Relaxed crystal structures

Sr2Co2O5 (Pnma), relaxed in r2SCAN+U+rVV10:
{"group": "Pnma", "cell": {"a": 5.338, "b": 16.055, "c": 5.441}, "sites": [["Sr", "8d", 0.4988, 0.11, 0.0092], ["Co", "4a", 0, 0, 0], ["Co", "4c", 0.9635, 0.25, 0.9385], ["O", "8d", 0.249, 0.9957, 0.2514], ["O", "8d", 0.011, 0.1429, 0.0303], ["O", "4c", 0.6068, 0.25, 0.8839]]}

Sr2Co2O5 (Pmc21), relaxed in r2SCAN+U+rVV10:
{"group": "Pmc2_1", "cell": {"a": 15.598, "b": 5.577, "c": 5.45}, "sites": [["Sr", "4c", 0.1391, 0.7604, 0.4979], ["Sr", "4c", 0.3607, 0.7387, 0.4974], ["Co", "4c", 0.2499, 0.7504, 0.0017], ["Co", "2a", 0, 0.6911, 0.9684], ["Co", "2b", 0.5, 0.81, 0.9665], ["O", "4c", 0.2565, 0.0153, 0.2612], ["O", "4c", 0.2432, 0.489, 0.7364], ["O", "4c", 0.1095, 0.7932, 0.0136], ["O", "4c", 0.3905, 0.7082, 0.0123], ["O", "2a", 0, 0.6141, 0.6273], ["O", "2b", 0.5, 0.8844, 0.625]]}

SrCoO2 (I-42d), relaxed in r2SCAN+U+rVV10:
{"group": "I-42d", "cell": {"a": 5.759, "c": 6.689}, "sites": [["Sr", "4b", 0, 0, 0.5], ["Co", "4a", 0, 0, 0], ["O", "8d", 0.1861, 0.25, 0.125]]}

CoO (P63/mmc), relaxed in HSE06+D3:
{"group": "P6_3/mmc", "cell": {"a": 2.957, "c": 14.937}, "sites": [["Co", "2a", 0, 0, 0], ["Co", "4f", "1/3", "2/3", 0.1646], ["O", "2b", 0, 0, 0.25], ["O", "4f", "1/3", "2/3", 0.5822]]}

CoO (Fm-3m), relaxed in HSE06+D3:
{"group": "Fm-3m", "cell": {"a": 4.256}, "sites": [["Co", "4a", 0, 0, 0], ["O", "4b", 0.5, 0.5, 0.5]]}
